Relaxed structures from a DFT study of N2 adsorbed on Mo(110) precovered with 12.5 NH per nm²

They can include metastable forms and reference structures, such as a clean host or a free molecule. Learned potentials proposed many of the starting structures, and made any amorphous part.

A slab (H14Mo64N16), relaxed in rev-vdW-DF2 with the first 32 atoms held:
94
Lattice="10.9074 0 0 -3.6358 10.2836 0 0 0 25" pbc="T T F"
Mo 0 0 6
Mo 2.727 0 6
Mo 5.454 0 6
Mo 8.181 0 6
Mo -0.909 2.571 6
Mo 1.818 2.571 6
Mo 4.545 2.571 6
Mo 7.272 2.571 6
Mo -1.818 5.142 6
Mo 0.909 5.142 6
Mo 3.636 5.142 6
Mo 6.363 5.142 6
Mo -2.727 7.713 6
Mo 0 7.713 6
Mo 2.727 7.713 6
Mo 5.454 7.713 6
Mo 0.909 1.285 8.226
Mo 3.636 1.285 8.226
Mo 6.363 1.285 8.226
Mo 9.089 1.285 8.226
Mo 0 3.856 8.226
Mo 2.727 3.856 8.226
Mo 5.454 3.856 8.226
Mo 8.181 3.856 8.226
Mo -0.909 6.427 8.226
Mo 1.818 6.427 8.226
Mo 4.545 6.427 8.226
Mo 7.272 6.427 8.226
Mo -1.818 8.998 8.226
Mo 0.909 8.998 8.226
Mo 3.636 8.998 8.226
Mo 6.363 8.998 8.226
Mo 5.435 0.01 10.436
Mo 10.897 0.004 10.441
Mo 8.154 0.066 10.448
Mo 7.25 2.644 10.428
Mo 6.336 5.219 10.42
Mo 2.686 7.763 10.45
Mo 5.423 7.781 10.432
Mo 1.844 2.539 10.537
Mo 4.494 2.591 10.491
Mo 9.999 2.562 10.453
Mo -1.819 5.146 10.475
Mo 0.927 5.102 10.474
Mo 3.58 5.187 10.476
Mo -2.731 7.726 10.463
Mo 0.026 7.662 10.463
Mo -0.897 10.249 10.471
Mo 6.268 1.657 12.635
Mo 5.344 4.254 12.626
Mo 4.389 6.838 12.642
Mo -0.997 6.246 12.678
Mo 7.128 6.527 12.738
Mo -1.88 8.797 12.67
Mo 6.253 9.118 12.744
Mo 3.488 9.389 12.672
Mo 3.746 0.879 12.765
Mo 0.883 1.113 12.777
Mo 9.005 1.404 12.755
Mo -0.064 3.713 12.762
Mo 8.052 3.954 12.755
Mo 1.869 5.926 12.807
Mo 0.934 8.545 12.876
Mo 2.802 3.358 12.976
N 4.709 2.586 13.72
N 3.768 5.139 13.709
N 2.724 7.668 13.753
N 1.851 10.282 13.764
N -2.245 7.22 13.945
N -0.42 2.078 14.014
N 7.666 2.336 13.998
N -1.352 4.689 13.986
N 6.743 4.919 13.994
N 5.827 7.49 13.979
N -3.116 9.752 13.979
N 4.932 10.054 13.988
N 2.349 1.645 14.097
N 1.363 4.349 14.086
H 4.733 2.53 14.749
H 3.755 5.183 14.739
H 5.544 0.031 14.793
H 2.784 7.674 14.783
N 0.216 8.337 14.799
H -0.449 2.114 15.039
H 7.638 2.349 15.025
H -1.409 4.75 15.009
H 6.704 4.943 15.02
H -2.287 7.242 14.972
H 5.803 7.521 15.005
H -3.117 9.716 15.006
H 4.92 10.088 15.014
H 2.269 1.601 15.122
H 1.204 4.346 15.102
N 0.016 8.271 15.91

A slab (H14Mo64N16), relaxed in rev-vdW-DF2 with the first 32 atoms held:
94
Lattice="10.9074 0 0 -3.6358 10.2836 0 0 0 25" pbc="T T F"
Mo 0 0 6
Mo 2.727 0 6
Mo 5.454 0 6
Mo 8.181 0 6
Mo -0.909 2.571 6
Mo 1.818 2.571 6
Mo 4.545 2.571 6
Mo 7.272 2.571 6
Mo -1.818 5.142 6
Mo 0.909 5.142 6
Mo 3.636 5.142 6
Mo 6.363 5.142 6
Mo -2.727 7.713 6
Mo 0 7.713 6
Mo 2.727 7.713 6
Mo 5.454 7.713 6
Mo 0.909 1.285 8.226
Mo 3.636 1.285 8.226
Mo 6.363 1.285 8.226
Mo 9.089 1.285 8.226
Mo 0 3.856 8.226
Mo 2.727 3.856 8.226
Mo 5.454 3.856 8.226
Mo 8.181 3.856 8.226
Mo -0.909 6.427 8.226
Mo 1.818 6.427 8.226
Mo 4.545 6.427 8.226
Mo 7.272 6.427 8.226
Mo -1.818 8.998 8.226
Mo 0.909 8.998 8.226
Mo 3.636 8.998 8.226
Mo 6.363 8.998 8.226
Mo 5.434 0.018 10.425
Mo 10.896 0.006 10.437
Mo 8.158 0.062 10.437
Mo 7.247 2.639 10.425
Mo 9.999 2.562 10.446
Mo 6.341 5.217 10.423
Mo 5.424 7.782 10.428
Mo 1.843 2.544 10.528
Mo 4.501 2.598 10.484
Mo 0.927 5.111 10.508
Mo 9.086 5.133 10.456
Mo 3.586 5.179 10.483
Mo -2.725 7.715 10.473
Mo 0.024 7.665 10.455
Mo 2.678 7.762 10.471
Mo -0.899 10.249 10.463
Mo 6.267 1.642 12.631
Mo 5.359 4.242 12.634
Mo 4.429 6.809 12.634
Mo 9.005 1.4 12.741
Mo 8.074 3.961 12.739
Mo -0.951 6.293 12.748
Mo 7.154 6.528 12.74
Mo -1.885 8.836 12.663
Mo 6.253 9.109 12.737
Mo 3.497 9.388 12.654
Mo 3.754 0.836 12.774
Mo 0.885 1.115 12.765
Mo -0.059 3.701 12.755
Mo 1.921 5.9 12.896
Mo 0.956 8.552 12.861
Mo 2.826 3.332 12.964
N 4.716 2.563 13.722
N 3.791 5.122 13.743
N 2.821 7.669 13.709
N 1.858 10.26 13.767
N -0.423 2.071 14.001
N 7.67 2.334 13.976
N -1.365 4.652 13.979
N 6.765 4.908 13.991
N -2.25 7.264 13.955
N 5.843 7.488 13.977
N -3.131 9.765 13.97
N 4.936 10.05 13.974
N 2.351 1.629 14.087
N 1.389 4.278 14.086
N 0.362 6.924 14.205
H 2.769 7.721 14.742
H 4.737 2.505 14.751
H 3.813 5.154 14.773
H 1.901 10.259 14.797
N 0.503 7.894 14.936
H -0.45 2.106 15.028
H 7.639 2.369 15.002
H -1.397 4.722 15.002
H 6.745 4.925 15.018
H -2.244 7.346 14.979
H 5.805 7.52 15.002
H -3.125 9.73 14.996
H 4.909 10.083 15
H 2.259 1.592 15.111
H 1.246 4.264 15.104

A slab (H14Mo64N16), relaxed in rev-vdW-DF2 with the first 32 atoms held:
94
Lattice="10.9074 0 0 -3.6358 10.2836 0 0 0 25" pbc="T T F"
Mo 0 0 6
Mo 2.727 0 6
Mo 5.454 0 6
Mo 8.181 0 6
Mo -0.909 2.571 6
Mo 1.818 2.571 6
Mo 4.545 2.571 6
Mo 7.272 2.571 6
Mo -1.818 5.142 6
Mo 0.909 5.142 6
Mo 3.636 5.142 6
Mo 6.363 5.142 6
Mo -2.727 7.713 6
Mo 0 7.713 6
Mo 2.727 7.713 6
Mo 5.454 7.713 6
Mo 0.909 1.285 8.226
Mo 3.636 1.285 8.226
Mo 6.363 1.285 8.226
Mo 9.089 1.285 8.226
Mo 0 3.856 8.226
Mo 2.727 3.856 8.226
Mo 5.454 3.856 8.226
Mo 8.181 3.856 8.226
Mo -0.909 6.427 8.226
Mo 1.818 6.427 8.226
Mo 4.545 6.427 8.226
Mo 7.272 6.427 8.226
Mo -1.818 8.998 8.226
Mo 0.909 8.998 8.226
Mo 3.636 8.998 8.226
Mo 6.363 8.998 8.226
Mo 5.428 0.013 10.443
Mo 10.896 0.006 10.444
Mo 8.153 0.064 10.446
Mo 7.245 2.64 10.435
Mo 6.338 5.223 10.425
Mo 0.019 7.662 10.443
Mo 2.697 7.753 10.432
Mo 5.427 7.785 10.439
Mo 1.841 2.541 10.538
Mo 4.496 2.59 10.491
Mo 9.992 2.564 10.454
Mo 0.931 5.095 10.478
Mo 9.087 5.147 10.48
Mo 3.586 5.187 10.475
Mo -2.724 7.729 10.479
Mo -0.905 10.253 10.466
Mo 6.266 1.652 12.648
Mo 5.345 4.257 12.631
Mo -0.972 6.261 12.706
Mo 7.136 6.528 12.748
Mo 4.388 6.847 12.654
Mo 0.963 8.566 12.718
Mo -1.841 8.806 12.694
Mo 6.262 9.115 12.748
Mo 3.499 9.388 12.669
Mo 3.73 0.866 12.77
Mo 0.878 1.113 12.775
Mo 9.001 1.4 12.759
Mo -0.074 3.708 12.762
Mo 8.053 3.954 12.758
Mo 1.845 5.944 12.802
Mo 2.796 3.369 12.967
N 4.703 2.585 13.719
N 3.765 5.144 13.707
N 2.682 7.681 13.737
N 1.815 10.251 13.746
N -0.423 2.077 14.015
N 7.665 2.336 14.005
N -1.353 4.693 13.99
N 6.745 4.919 14.002
N -2.22 7.233 13.967
N 5.831 7.488 13.99
N -3.108 9.755 13.984
N 4.932 10.049 13.994
N 2.339 1.664 14.095
N 1.355 4.355 14.081
H 4.72 2.535 14.748
H 3.745 5.189 14.737
H 2.72 7.729 14.767
H 1.871 10.22 14.776
H -0.448 2.112 15.041
H 7.642 2.351 15.032
H -1.415 4.746 15.013
H 6.706 4.936 15.029
H -2.298 7.24 14.991
H 5.81 7.524 15.017
H -3.127 9.735 15.011
H 4.925 10.084 15.021
H 2.233 1.632 15.118
H 1.185 4.333 15.095
N 0.281 8.411 16.034
N -0.583 8.112 16.656
